Relaxed structures from a DFT study of the reaction GeH3SiH3(g) → GeH2SiH3* + H* (dissociative adsorption) at the two atoms of one dimer (bare Si and bare Si) on clean Si(001)-2×1

They can include metastable forms, forms that only their symmetry keeps from distorting, and reference structures, such as a clean host or a free molecule. Many lattices were held, and may come from another functional. Learned potentials proposed many of the starting structures, and made any amorphous part.

A slab (1 Ge, 38 H and 113 Si atoms), relaxed in r2SCAN+rVV10 with the first 64 atoms held:
152
Lattice="15.3748 0 0 0 15.3748 0 0 0 27.5" pbc="T T F"
H 1.922 0.789 6
H 5.766 0.789 6
H 9.609 0.789 6
H 13.453 0.789 6
H 1.922 3.055 6
H 5.766 3.055 6
H 9.609 3.055 6
H 13.453 3.055 6
H 1.922 4.633 6
H 5.766 4.633 6
H 9.609 4.633 6
H 13.453 4.633 6
H 1.922 6.899 6
H 5.766 6.899 6
H 9.609 6.899 6
H 13.453 6.899 6
H 1.922 8.476 6
H 5.766 8.476 6
H 9.609 8.476 6
H 13.453 8.476 6
H 1.922 10.742 6
H 5.766 10.742 6
H 9.609 10.742 6
H 13.453 10.742 6
H 1.922 12.32 6
H 5.766 12.32 6
H 9.609 12.32 6
H 13.453 12.32 6
H 1.922 14.586 6
H 5.766 14.586 6
H 9.609 14.586 6
H 13.453 14.586 6
Si 1.922 1.922 6.968
Si 5.766 1.922 6.968
Si 9.609 1.922 6.968
Si 13.453 1.922 6.968
Si 1.922 5.766 6.968
Si 5.766 5.766 6.968
Si 9.609 5.766 6.968
Si 13.453 5.766 6.968
Si 1.922 9.609 6.968
Si 5.766 9.609 6.968
Si 9.609 9.609 6.968
Si 13.453 9.609 6.968
Si 1.922 13.453 6.968
Si 5.766 13.453 6.968
Si 9.609 13.453 6.968
Si 13.453 13.453 6.968
Si 0 1.922 8.327
Si 3.844 1.922 8.327
Si 7.687 1.922 8.327
Si 11.531 1.922 8.327
Si 0 5.766 8.327
Si 3.844 5.766 8.327
Si 7.687 5.766 8.327
Si 11.531 5.766 8.327
Si 0 9.609 8.327
Si 3.844 9.609 8.327
Si 7.687 9.609 8.327
Si 11.531 9.609 8.327
Si 0 13.453 8.327
Si 3.844 13.453 8.327
Si 7.687 13.453 8.327
Si 11.531 13.453 8.327
Si 3.862 0.001 9.685
Si 7.626 0.001 9.682
Si 11.547 0 9.683
Si 15.311 0 9.679
Si 3.91 3.843 9.68
Si 7.67 3.842 9.683
Si 11.591 3.845 9.683
Si 15.36 3.844 9.682
Si 3.859 7.687 9.683
Si 7.622 7.688 9.679
Si 11.544 7.687 9.684
Si 15.308 7.688 9.678
Si 3.909 11.532 9.679
Si 7.673 11.531 9.686
Si 11.594 11.53 9.683
Si 15.359 11.531 9.684
Si 1.891 0 10.935
Si 9.581 0.001 10.941
Si 1.955 3.845 10.936
Si 9.634 3.842 10.941
Si 1.888 7.688 10.934
Si 9.574 7.685 10.938
Si 1.955 11.531 10.936
Si 9.641 11.529 10.945
Si 5.74 0.003 11.141
Si 13.425 -0.001 11.135
Si 5.795 3.845 11.139
Si 13.483 3.844 11.134
Si 5.736 7.688 11.137
Si 13.424 7.688 11.135
Si 5.794 11.534 11.137
Si 13.481 11.529 11.139
Si 1.925 1.922 12.259
Si 9.613 1.923 12.268
Si 1.921 5.767 12.261
Si 9.604 5.761 12.26
Si 1.922 9.608 12.261
Si 9.618 9.605 12.262
Si 1.924 13.454 12.261
Si 9.612 13.454 12.266
Si 13.457 1.921 12.539
Si 5.771 5.766 12.544
Si 13.453 5.767 12.538
Si 5.768 9.612 12.539
Si 13.451 9.607 12.547
Si 5.771 13.456 12.547
Si 13.455 13.453 12.542
Si 5.774 1.925 12.55
Si 0.108 1.814 13.792
Si 7.803 1.833 13.806
Si 3.741 2.027 13.795
Si 11.436 2.036 13.796
Si 3.74 5.664 13.793
Si 11.412 5.665 13.759
Si 0.103 5.875 13.793
Si 7.792 5.884 13.807
Si 0.106 9.499 13.795
Si 7.796 9.514 13.785
Si 3.74 9.715 13.794
Si 11.416 9.698 13.785
Si 3.74 13.349 13.796
Si 11.43 13.351 13.797
Si 0.107 13.559 13.794
Si 7.798 13.567 13.802
Si 2.851 0.001 14.53
Si 10.556 0.009 14.533
Si 0.986 3.845 14.525
Si 8.692 3.864 14.535
Si 2.85 7.689 14.528
Si 0.988 11.529 14.526
Si 8.683 11.535 14.518
Si 10.638 7.677 14.704
Si 8.331 0.01 15.249
Si 3.211 3.845 15.242
Si 10.931 3.862 15.241
Si 3.212 11.531 15.247
Si 10.905 11.524 15.23
Si 0.625 0 15.253
Si 0.624 7.686 15.259
Si 8.301 7.709 15.259
H 11.434 7.457 16.211
H 8.777 5.412 17.254
Ge 10.924 7.781 17.734
H 10.571 9.262 17.655
Si 9.174 6.303 18.363
H 12.287 7.592 18.408
H 8.054 7.136 18.852
H 9.72 5.483 19.476

A slab (1 Ge, 38 H and 113 Si atoms), relaxed in r2SCAN+rVV10 with the first 64 atoms held:
152
Lattice="15.3748 0 0 0 15.3748 0 0 0 27.5" pbc="T T F"
H 1.922 0.789 6
H 5.766 0.789 6
H 9.609 0.789 6
H 13.453 0.789 6
H 1.922 3.055 6
H 5.766 3.055 6
H 9.609 3.055 6
H 13.453 3.055 6
H 1.922 4.633 6
H 5.766 4.633 6
H 9.609 4.633 6
H 13.453 4.633 6
H 1.922 6.899 6
H 5.766 6.899 6
H 9.609 6.899 6
H 13.453 6.899 6
H 1.922 8.476 6
H 5.766 8.476 6
H 9.609 8.476 6
H 13.453 8.476 6
H 1.922 10.742 6
H 5.766 10.742 6
H 9.609 10.742 6
H 13.453 10.742 6
H 1.922 12.32 6
H 5.766 12.32 6
H 9.609 12.32 6
H 13.453 12.32 6
H 1.922 14.586 6
H 5.766 14.586 6
H 9.609 14.586 6
H 13.453 14.586 6
Si 1.922 1.922 6.968
Si 5.766 1.922 6.968
Si 9.609 1.922 6.968
Si 13.453 1.922 6.968
Si 1.922 5.766 6.968
Si 5.766 5.766 6.968
Si 9.609 5.766 6.968
Si 13.453 5.766 6.968
Si 1.922 9.609 6.968
Si 5.766 9.609 6.968
Si 9.609 9.609 6.968
Si 13.453 9.609 6.968
Si 1.922 13.453 6.968
Si 5.766 13.453 6.968
Si 9.609 13.453 6.968
Si 13.453 13.453 6.968
Si 0 1.922 8.327
Si 3.844 1.922 8.327
Si 7.687 1.922 8.327
Si 11.531 1.922 8.327
Si 0 5.766 8.327
Si 3.844 5.766 8.327
Si 7.687 5.766 8.327
Si 11.531 5.766 8.327
Si 0 9.609 8.327
Si 3.844 9.609 8.327
Si 7.687 9.609 8.327
Si 11.531 9.609 8.327
Si 0 13.453 8.327
Si 3.844 13.453 8.327
Si 7.687 13.453 8.327
Si 11.531 13.453 8.327
Si 3.86 0 9.685
Si 7.623 0 9.68
Si 11.546 -0.001 9.685
Si 15.309 -0.001 9.68
Si 3.9 3.842 9.679
Si 7.676 3.842 9.684
Si 11.592 3.846 9.691
Si 15.352 3.844 9.687
Si 3.856 7.687 9.68
Si 7.63 7.687 9.673
Si 11.561 7.687 9.678
Si 15.309 7.687 9.68
Si 3.9 11.533 9.676
Si 7.677 11.534 9.682
Si 11.596 11.53 9.687
Si 15.353 11.532 9.686
Si 9.576 0.001 10.938
Si 1.946 3.844 10.94
Si 1.888 7.685 10.934
Si 9.589 7.687 10.919
Si 1.947 11.53 10.938
Si 9.64 11.53 10.948
Si 1.889 15.371 10.936
Si 9.636 3.851 10.957
Si 5.739 -0.001 11.139
Si 5.792 3.832 11.124
Si 5.743 7.684 11.12
Si 13.43 7.688 11.148
Si 5.792 11.544 11.118
Si 13.424 15.372 11.141
Si 13.48 3.854 11.155
Si 13.481 11.521 11.154
Si 9.653 9.598 12.243
Si 1.919 1.918 12.259
Si 9.608 1.919 12.271
Si 1.916 5.765 12.261
Si 9.642 5.784 12.259
Si 1.917 9.608 12.254
Si 1.926 13.452 12.265
Si 9.612 13.457 12.27
Si 5.771 1.92 12.546
Si 13.455 1.919 12.549
Si 5.751 5.756 12.515
Si 5.751 9.618 12.503
Si 5.769 13.452 12.545
Si 13.456 5.778 12.572
Si 13.458 9.599 12.572
Si 13.458 13.451 12.552
Si 7.785 5.799 13.741
Si 7.791 9.581 13.709
Si 3.731 9.712 13.748
Si 0.108 1.812 13.8
Si 7.794 1.803 13.81
Si 3.74 2.017 13.786
Si 11.427 2.016 13.802
Si 3.73 5.656 13.761
Si 11.404 5.729 13.806
Si 0.123 5.895 13.82
Si 0.128 9.478 13.818
Si 11.405 9.657 13.802
Si 3.745 13.335 13.799
Si 11.429 13.357 13.807
Si 0.115 13.549 13.804
Si 7.794 13.572 13.805
Si 10.53 0 14.547
Si 0.987 3.85 14.516
Si 8.715 3.811 14.539
Si 1.003 11.515 14.525
Si 8.714 11.562 14.523
Si 2.865 15.364 14.532
Si 2.976 7.686 14.652
Si 8.415 7.701 14.982
Si 10.833 7.696 14.994
Si 3.21 3.841 15.217
Si 10.928 3.862 15.213
Si 3.234 11.506 15.237
Si 10.922 11.514 15.221
Si 0.67 7.687 15.323
Si 0.642 15.37 15.252
Si 8.302 15.372 15.274
H 4.139 7.932 16.164
H 11.317 7.7 16.405
H 4.879 5.768 16.92
Ge 7.32 7.882 17.092
Si 5.03 7.215 17.205
H 7.432 9.325 17.594
H 7.968 6.968 18.142
H 4.408 7.553 18.507

A slab (1 Ge, 38 H and 113 Si atoms), relaxed in r2SCAN+rVV10 with the first 64 atoms held:
152
Lattice="15.3748 0 0 0 15.3748 0 0 0 27.5" pbc="T T F"
H 1.922 0.789 6
H 5.766 0.789 6
H 9.609 0.789 6
H 13.453 0.789 6
H 1.922 3.055 6
H 5.766 3.055 6
H 9.609 3.055 6
H 13.453 3.055 6
H 1.922 4.633 6
H 5.766 4.633 6
H 9.609 4.633 6
H 13.453 4.633 6
H 1.922 6.899 6
H 5.766 6.899 6
H 9.609 6.899 6
H 13.453 6.899 6
H 1.922 8.476 6
H 5.766 8.476 6
H 9.609 8.476 6
H 13.453 8.476 6
H 1.922 10.742 6
H 5.766 10.742 6
H 9.609 10.742 6
H 13.453 10.742 6
H 1.922 12.32 6
H 5.766 12.32 6
H 9.609 12.32 6
H 13.453 12.32 6
H 1.922 14.586 6
H 5.766 14.586 6
H 9.609 14.586 6
H 13.453 14.586 6
Si 1.922 1.922 6.968
Si 5.766 1.922 6.968
Si 9.609 1.922 6.968
Si 13.453 1.922 6.968
Si 1.922 5.766 6.968
Si 5.766 5.766 6.968
Si 9.609 5.766 6.968
Si 13.453 5.766 6.968
Si 1.922 9.609 6.968
Si 5.766 9.609 6.968
Si 9.609 9.609 6.968
Si 13.453 9.609 6.968
Si 1.922 13.453 6.968
Si 5.766 13.453 6.968
Si 9.609 13.453 6.968
Si 13.453 13.453 6.968
Si 0 1.922 8.327
Si 3.844 1.922 8.327
Si 7.687 1.922 8.327
Si 11.531 1.922 8.327
Si 0 5.766 8.327
Si 3.844 5.766 8.327
Si 7.687 5.766 8.327
Si 11.531 5.766 8.327
Si 0 9.609 8.327
Si 3.844 9.609 8.327
Si 7.687 9.609 8.327
Si 11.531 9.609 8.327
Si 0 13.453 8.327
Si 3.844 13.453 8.327
Si 7.687 13.453 8.327
Si 11.531 13.453 8.327
Si 3.861 0 9.685
Si 7.626 0 9.682
Si 11.546 0 9.683
Si 15.31 0 9.68
Si 3.909 3.844 9.681
Si 7.671 3.842 9.682
Si 11.591 3.845 9.682
Si 15.357 3.845 9.685
Si 3.862 7.686 9.682
Si 7.623 7.688 9.678
Si 11.545 7.687 9.683
Si 15.31 7.687 9.678
Si 3.912 11.532 9.68
Si 7.675 11.532 9.684
Si 11.592 11.53 9.682
Si 15.359 11.531 9.684
Si 1.89 -0.001 10.936
Si 9.581 -0.001 10.941
Si 1.954 3.845 10.938
Si 9.636 3.844 10.94
Si 1.892 7.684 10.93
Si 9.575 7.687 10.934
Si 1.957 11.531 10.934
Si 9.639 11.529 10.943
Si 5.739 0 11.14
Si 13.423 0.001 11.137
Si 5.797 3.843 11.138
Si 13.479 3.846 11.14
Si 5.739 7.687 11.137
Si 13.425 7.687 11.135
Si 5.799 11.532 11.137
Si 13.481 11.53 11.138
Si 1.924 1.921 12.261
Si 9.612 1.921 12.265
Si 1.922 5.768 12.264
Si 9.606 5.765 12.257
Si 1.932 9.604 12.251
Si 9.612 9.606 12.26
Si 1.924 13.452 12.263
Si 9.613 13.452 12.267
Si 5.773 1.922 12.547
Si 13.451 1.923 12.544
Si 5.779 5.765 12.543
Si 13.446 5.769 12.546
Si 5.781 9.609 12.541
Si 13.451 9.606 12.542
Si 5.772 13.453 12.546
Si 13.452 13.453 12.543
Si 0.105 1.817 13.793
Si 7.801 1.821 13.801
Si 3.741 2.028 13.795
Si 11.428 2.033 13.801
Si 3.748 5.658 13.792
Si 11.402 5.679 13.771
Si 0.102 5.873 13.796
Si 7.802 5.889 13.803
Si 0.115 9.503 13.776
Si 7.802 9.485 13.801
Si 3.75 9.719 13.786
Si 11.412 9.694 13.777
Si 3.742 13.348 13.797
Si 11.43 13.345 13.803
Si 0.104 13.558 13.795
Si 7.799 13.557 13.801
Si 2.856 0 14.531
Si 10.55 0.001 14.536
Si 0.991 3.845 14.526
Si 8.682 3.858 14.521
Si 2.879 7.69 14.525
Si 0.992 11.531 14.521
Si 8.673 11.519 14.518
Si 10.609 7.687 14.703
Si 0.629 0.001 15.246
Si 3.215 3.845 15.248
Si 10.906 3.864 15.235
Si 0.649 7.695 15.236
Si 3.214 11.528 15.246
Si 10.897 11.512 15.23
Si 8.327 0.001 15.251
Si 8.279 7.688 15.31
H 13.279 6.413 16.327
H 11.215 7.777 16.34
H 13.913 10.198 16.319
Ge 12.556 7.435 17.191
Si 13.612 9.519 17.6
H 11.933 6.758 18.411
H 14.852 9.239 18.361
H 12.676 10.325 18.416

A slab (1 Ge, 38 H and 113 Si atoms), relaxed in r2SCAN+rVV10 with the first 64 atoms held:
152
Lattice="15.3748 0 0 0 15.3748 0 0 0 27.5" pbc="T T F"
H 1.922 0.789 6
H 5.766 0.789 6
H 9.609 0.789 6
H 13.453 0.789 6
H 1.922 3.055 6
H 5.766 3.055 6
H 9.609 3.055 6
H 13.453 3.055 6
H 1.922 4.633 6
H 5.766 4.633 6
H 9.609 4.633 6
H 13.453 4.633 6
H 1.922 6.899 6
H 5.766 6.899 6
H 9.609 6.899 6
H 13.453 6.899 6
H 1.922 8.476 6
H 5.766 8.476 6
H 9.609 8.476 6
H 13.453 8.476 6
H 1.922 10.742 6
H 5.766 10.742 6
H 9.609 10.742 6
H 13.453 10.742 6
H 1.922 12.32 6
H 5.766 12.32 6
H 9.609 12.32 6
H 13.453 12.32 6
H 1.922 14.586 6
H 5.766 14.586 6
H 9.609 14.586 6
H 13.453 14.586 6
Si 1.922 1.922 6.968
Si 5.766 1.922 6.968
Si 9.609 1.922 6.968
Si 13.453 1.922 6.968
Si 1.922 5.766 6.968
Si 5.766 5.766 6.968
Si 9.609 5.766 6.968
Si 13.453 5.766 6.968
Si 1.922 9.609 6.968
Si 5.766 9.609 6.968
Si 9.609 9.609 6.968
Si 13.453 9.609 6.968
Si 1.922 13.453 6.968
Si 5.766 13.453 6.968
Si 9.609 13.453 6.968
Si 13.453 13.453 6.968
Si 0 1.922 8.327
Si 3.844 1.922 8.327
Si 7.687 1.922 8.327
Si 11.531 1.922 8.327
Si 0 5.766 8.327
Si 3.844 5.766 8.327
Si 7.687 5.766 8.327
Si 11.531 5.766 8.327
Si 0 9.609 8.327
Si 3.844 9.609 8.327
Si 7.687 9.609 8.327
Si 11.531 9.609 8.327
Si 0 13.453 8.327
Si 3.844 13.453 8.327
Si 7.687 13.453 8.327
Si 11.531 13.453 8.327
Si 3.862 0 9.684
Si 7.626 0 9.681
Si 11.547 0 9.683
Si 15.31 0 9.679
Si 3.911 3.844 9.681
Si 7.674 3.843 9.685
Si 11.593 3.844 9.682
Si 15.36 3.844 9.684
Si 3.86 7.687 9.684
Si 7.622 7.687 9.678
Si 11.544 7.687 9.684
Si 15.31 7.687 9.678
Si 3.909 11.531 9.681
Si 7.67 11.533 9.682
Si 11.592 11.53 9.681
Si 15.359 11.531 9.684
Si 1.891 0 10.934
Si 9.581 0.001 10.94
Si 1.956 3.844 10.937
Si 9.64 3.847 10.944
Si 1.889 7.687 10.934
Si 9.573 7.686 10.936
Si 1.955 11.53 10.937
Si 9.635 11.533 10.937
Si 5.74 0.001 11.14
Si 13.425 0.001 11.135
Si 5.798 3.845 11.14
Si 13.482 3.844 11.138
Si 5.738 7.687 11.139
Si 13.425 7.685 11.135
Si 5.796 11.53 11.14
Si 13.481 11.53 11.136
Si 1.925 1.921 12.26
Si 9.613 1.922 12.266
Si 1.924 5.767 12.262
Si 9.61 5.768 12.265
Si 1.922 9.607 12.264
Si 9.605 9.613 12.251
Si 1.925 13.453 12.259
Si 9.612 13.453 12.264
Si 5.772 1.922 12.548
Si 13.454 1.922 12.544
Si 5.778 5.767 12.548
Si 13.452 5.766 12.544
Si 5.775 9.608 12.547
Si 13.451 9.606 12.541
Si 5.771 13.453 12.546
Si 13.456 13.454 12.539
Si 0.108 1.814 13.793
Si 7.801 1.821 13.801
Si 3.741 2.028 13.795
Si 11.43 2.034 13.801
Si 3.745 5.659 13.794
Si 11.415 5.672 13.776
Si 0.106 5.869 13.795
Si 7.802 5.888 13.808
Si 0.103 9.498 13.797
Si 7.802 9.487 13.802
Si 3.743 9.715 13.795
Si 11.405 9.697 13.756
Si 3.74 13.349 13.795
Si 11.434 13.349 13.793
Si 0.107 13.557 13.791
Si 7.798 13.557 13.8
Si 2.852 0.001 14.529
Si 10.552 0.002 14.534
Si 0.993 3.841 14.525
Si 8.684 3.857 14.523
Si 2.863 7.686 14.531
Si 0.988 11.528 14.524
Si 8.677 11.521 14.517
Si 10.624 7.688 14.693
Si 3.215 3.844 15.249
Si 10.907 3.861 15.239
Si 3.212 11.532 15.248
Si 10.909 11.516 15.219
Si 0.625 15.372 15.248
Si 8.328 0.001 15.25
Si 0.635 7.682 15.252
Si 8.299 7.689 15.304
H 11.361 7.569 16.263
H 13.219 9.18 16.519
Ge 12.199 8.425 17.36
H 9.357 9.794 17.794
H 12.867 7.255 18.081
Si 10.592 9.659 18.594
H 11.189 10.972 18.922
H 10.32 8.889 19.833

A slab (1 Ge, 38 H and 113 Si atoms), relaxed in r2SCAN+rVV10 with the first 64 atoms held:
152
Lattice="15.3748 0 0 0 15.3748 0 0 0 27.5" pbc="T T F"
H 1.922 0.789 6
H 5.766 0.789 6
H 9.609 0.789 6
H 13.453 0.789 6
H 1.922 3.055 6
H 5.766 3.055 6
H 9.609 3.055 6
H 13.453 3.055 6
H 1.922 4.633 6
H 5.766 4.633 6
H 9.609 4.633 6
H 13.453 4.633 6
H 1.922 6.899 6
H 5.766 6.899 6
H 9.609 6.899 6
H 13.453 6.899 6
H 1.922 8.476 6
H 5.766 8.476 6
H 9.609 8.476 6
H 13.453 8.476 6
H 1.922 10.742 6
H 5.766 10.742 6
H 9.609 10.742 6
H 13.453 10.742 6
H 1.922 12.32 6
H 5.766 12.32 6
H 9.609 12.32 6
H 13.453 12.32 6
H 1.922 14.586 6
H 5.766 14.586 6
H 9.609 14.586 6
H 13.453 14.586 6
Si 1.922 1.922 6.968
Si 5.766 1.922 6.968
Si 9.609 1.922 6.968
Si 13.453 1.922 6.968
Si 1.922 5.766 6.968
Si 5.766 5.766 6.968
Si 9.609 5.766 6.968
Si 13.453 5.766 6.968
Si 1.922 9.609 6.968
Si 5.766 9.609 6.968
Si 9.609 9.609 6.968
Si 13.453 9.609 6.968
Si 1.922 13.453 6.968
Si 5.766 13.453 6.968
Si 9.609 13.453 6.968
Si 13.453 13.453 6.968
Si 0 1.922 8.327
Si 3.844 1.922 8.327
Si 7.687 1.922 8.327
Si 11.531 1.922 8.327
Si 0 5.766 8.327
Si 3.844 5.766 8.327
Si 7.687 5.766 8.327
Si 11.531 5.766 8.327
Si 0 9.609 8.327
Si 3.844 9.609 8.327
Si 7.687 9.609 8.327
Si 11.531 9.609 8.327
Si 0 13.453 8.327
Si 3.844 13.453 8.327
Si 7.687 13.453 8.327
Si 11.531 13.453 8.327
Si 3.862 0 9.685
Si 7.627 0 9.683
Si 11.546 0 9.684
Si 15.309 0 9.68
Si 3.909 3.843 9.68
Si 7.671 3.841 9.681
Si 11.592 3.844 9.681
Si 15.358 3.844 9.684
Si 3.86 7.687 9.684
Si 7.622 7.688 9.678
Si 11.545 7.688 9.683
Si 15.31 7.688 9.679
Si 3.91 11.531 9.681
Si 7.674 11.533 9.683
Si 11.593 11.53 9.683
Si 15.359 11.531 9.685
Si 1.89 0 10.934
Si 9.581 -0.001 10.943
Si 1.954 3.844 10.936
Si 9.635 3.841 10.937
Si 1.89 7.688 10.936
Si 9.575 7.688 10.933
Si 1.956 11.531 10.936
Si 9.639 11.529 10.943
Si 5.74 0 11.141
Si 13.423 0 11.138
Si 5.796 3.841 11.137
Si 13.48 3.845 11.138
Si 5.738 7.687 11.137
Si 13.425 7.688 11.134
Si 5.798 11.533 11.138
Si 13.481 11.529 11.139
Si 9.605 5.762 12.249
Si 1.924 1.921 12.26
Si 9.613 1.923 12.267
Si 1.925 5.766 12.262
Si 1.927 9.609 12.263
Si 9.611 9.607 12.261
Si 1.924 13.454 12.261
Si 9.613 13.452 12.268
Si 5.772 1.921 12.549
Si 13.452 1.923 12.544
Si 5.779 5.763 12.54
Si 13.449 5.769 12.542
Si 5.78 9.611 12.542
Si 13.45 9.606 12.546
Si 5.772 13.453 12.548
Si 13.452 13.452 12.545
Si 0.106 1.814 13.792
Si 7.8 1.82 13.803
Si 3.739 2.027 13.795
Si 11.429 2.035 13.804
Si 3.75 5.655 13.789
Si 11.402 5.678 13.759
Si 0.105 5.871 13.794
Si 7.802 5.887 13.797
Si 0.107 9.505 13.794
Si 7.803 9.485 13.802
Si 3.751 9.724 13.791
Si 11.41 9.698 13.776
Si 3.74 13.35 13.796
Si 11.43 13.343 13.804
Si 0.107 13.56 13.794
Si 7.8 13.552 13.803
Si 2.848 0.001 14.53
Si 10.554 0.001 14.537
Si 0.99 3.842 14.525
Si 8.683 3.857 14.519
Si 2.885 7.689 14.519
Si 0.992 11.533 14.527
Si 8.684 11.516 14.522
Si 10.613 7.686 14.689
Si 8.33 -0.001 15.247
Si 3.214 3.844 15.248
Si 10.908 3.871 15.235
Si 0.663 7.688 15.236
Si 10.907 11.512 15.24
Si 0.622 0 15.255
Si 8.284 7.684 15.305
Si 3.216 11.533 15.251
H 11.124 7.668 16.341
H 13.286 6.445 16.377
H 13.168 8.909 16.898
Ge 12.541 7.54 17.125
H 10.952 5.769 19.19
Si 11.723 7.027 19.291
H 10.862 8.15 19.719
H 12.871 6.872 20.213
